Relaxed structures: Im-3m W(111) on Pm-3m ZrRu(111)

1 cell of W(111) on 1 of ZrRu(111), with [1-10] along [10-1]; the film is strained by +3.0% and +3.0% in the plane and −1.8% along its normal. The learned potential PET-MAD placed the film on the substrate, for up to three pairs of terminations. DFT then relaxed up to 6 Å on each side of the interface, with the rest of the substrate held and the rest of the film rigid, and the same atoms of each slab alone.

The interface (7 Ru, 13 W and 7 Zr atoms), relaxed in r2SCAN+rVV10:
27
Lattice="4.602 0 0 -2.301 3.9854 0 0 0 38.4" pbc="T T F"
Zr 0.001 2.656 7.477
Ru 2.299 1.324 8.423
Zr 2.3 3.983 9.17
Ru -0.002 2.654 10.145
Zr 2.3 1.328 11.1
Ru 2.3 3.984 12.044
Zr 0 2.657 12.996
Ru 2.301 1.328 13.936
Zr 0.001 0 14.845
Ru 0.004 2.655 15.817
Zr 2.301 1.329 16.718
Ru -2.298 3.985 17.721
Zr 0.002 2.657 18.583
Ru 2.299 1.331 19.561
W -2.295 3.984 20.446
W 0 2.659 21.344
W 2.309 1.325 22.227
W 4.597 0.005 23.091
W 0.007 2.655 23.991
W 2.3 1.331 24.865
W 0 0.002 25.773
W 0.002 2.658 26.686
W 2.304 1.328 27.572
W -2.297 3.984 28.47
W 0.005 2.651 29.428
W 2.309 1.325 30.184
W -2.296 3.982 30.912

The slab of Pm-3m ZrRu(111) alone (7 Ru and 7 Zr atoms), relaxed in r2SCAN+rVV10:
14
Lattice="4.602 0 0 -2.301 3.9854 0 0 0 25.6" pbc="T T F"
Zr 0.001 2.656 6.922
Ru 2.299 1.324 7.868
Zr 2.3 3.983 8.615
Ru -0.002 2.654 9.59
Zr 2.3 1.328 10.544
Ru 2.3 3.984 11.489
Zr 0 2.657 12.441
Ru 2.301 1.328 13.381
Zr 4.599 0.002 14.336
Ru 0 2.658 15.261
Zr 2.297 1.331 16.218
Ru 4.593 0.006 17.103
Zr 0 2.658 18.079
Ru 2.285 1.339 18.691

The strained slab of Im-3m W(111) alone (13 W atoms), relaxed in r2SCAN+rVV10:
13
Lattice="4.602 0 0 -2.301 3.9854 0 0 0 24" pbc="T T F"
W -0.002 0.008 6.889
W -0.005 2.666 7.591
W 2.304 1.333 8.277
W 0.005 0.004 9.324
W 0.002 2.663 10.178
W 2.309 1.33 11.057
W 0.008 0.002 11.994
W 0.01 2.658 12.908
W 2.312 1.328 13.793
W -2.289 3.984 14.691
W 0.013 2.651 15.649
W 2.317 1.325 16.405
W -2.288 3.982 17.133

The interface (7 Ru, 13 W and 7 Zr atoms), relaxed in r2SCAN+rVV10:
27
Lattice="4.602 0 0 -2.301 3.9854 0 0 0 38.4" pbc="T T F"
Ru 2.299 1.32 7.521
Zr 2.302 3.979 8.085
Ru -0.001 2.655 9.107
Zr 2.302 1.326 9.982
Ru 2.3 3.983 10.92
Zr 0.001 2.657 11.853
Ru 2.301 1.328 12.815
Zr 0 0 13.754
Ru 0.005 2.654 14.68
Zr 2.305 1.327 15.626
Ru -2.293 3.981 16.548
Zr 0.005 2.654 17.493
Ru 2.313 1.322 18.481
Zr -2.299 3.985 19.354
W 0.004 2.655 20.431
W 2.29 1.335 21.245
W 4.596 0.004 22.206
W -0.021 2.67 23.059
W 2.281 1.341 23.966
W 4.573 0.017 24.828
W -0.031 2.676 25.742
W 2.272 1.346 26.656
W 4.574 0.016 27.541
W -0.027 2.673 28.44
W 2.275 1.34 29.397
W 4.579 0.014 30.153
W -0.027 2.671 30.881

The slab of Pm-3m ZrRu(111) alone (7 Ru and 7 Zr atoms), relaxed in r2SCAN+rVV10:
14
Lattice="4.602 0 0 -2.301 3.9854 0 0 0 25.6" pbc="T T F"
Ru 2.299 1.32 6.926
Zr 2.302 3.979 7.49
Ru -0.001 2.655 8.511
Zr 2.302 1.326 9.387
Ru 2.3 3.983 10.324
Zr 0.001 2.657 11.258
Ru 2.301 1.328 12.22
Zr 0 0 13.159
Ru 0.002 2.656 14.076
Zr 2.304 1.327 15.038
Ru 0.001 0 15.997
Zr 0.003 2.657 16.952
Ru 2.305 1.327 17.728
Zr 0.004 0 18.662
